Computed properties of Sr4Sn2Si3Ge (Cm)

Sr4Sn2Si3Ge was built from Sr2SnGe2 (Cmmm; itself a constructed crystal) by replacing 75% of the Ge by Si in an ordered pattern.

How was it computed?
The DFT code relaxed the cell in r2SCAN, with the DFT code's soft PAW datasets, plane waves to 500 eV, Gaussian smearing of 0.1 eV. A copy was also relaxed with PBEsol and the machine-learned potential PET-OMat-S.

Computing times, on virtual CPUs of a shared AMD EPYC server
Method | k-points | One run
r2SCAN | 6×6×4 | 2.1 min on 1 CPU
PBEsol | 6×6×4 | 72 s on 1 CPU
PET-OMat-S | n/a | under 1 s on 1 CPU
One run is the wall time to compute the 10-atom cell from scratch, at fixed geometry with those k-points, plus any analysis of its bands, orbitals and charges, which differs between methods.

The density of states is a broadened average over interpolated bands, and can be 20% or more from the value at the Fermi level itself.

What does the calculation predict?
Property | r2SCAN | PBEsol | PET-OMat-S
Formation energy (eV/atom) | −0.548 | −0.539 | −0.476
Volume per atom (Å³) | 27.40 | 26.34 | 27.67
Bulk modulus (GPa) | n/a | 47 | 39
Density of states within 0.4 eV of E_F (states/eV per atom) | 0.35 | 0.41 | n/a
Shear modulus (GPa) | n/a | 30 | 24
Debye temperature from elasticity (K) | n/a | 280 | 252

It has no band gap in r2SCAN.

What is known of its stability?
At 0 K, r2SCAN finds no imaginary vibration at the zone centre.

Where are the atoms?
The crystal is monoclinic (Cm). Its primitive cell in POSCAR format:
Sr4Sn2Si3Ge
1.0
3.9288 0.0043 4.6846
-3.9288 -0.0043 4.6846
1.9568 -7.4421 0
Si Ge Sr Sn
3 1 4 2
Direct
0.4051 0.0949 0.4017
0.8945 0.6055 0.3999
0.6046 0.8954 0.5881
0.1012 0.3988 0.5898
0.0675 0.938 0.7435
0.562 0.4325 0.7435
0.4315 0.5609 0.2572
0.9391 0.0685 0.2572
0.5078 0.9922 0.003
0.9869 0.5131 0.0162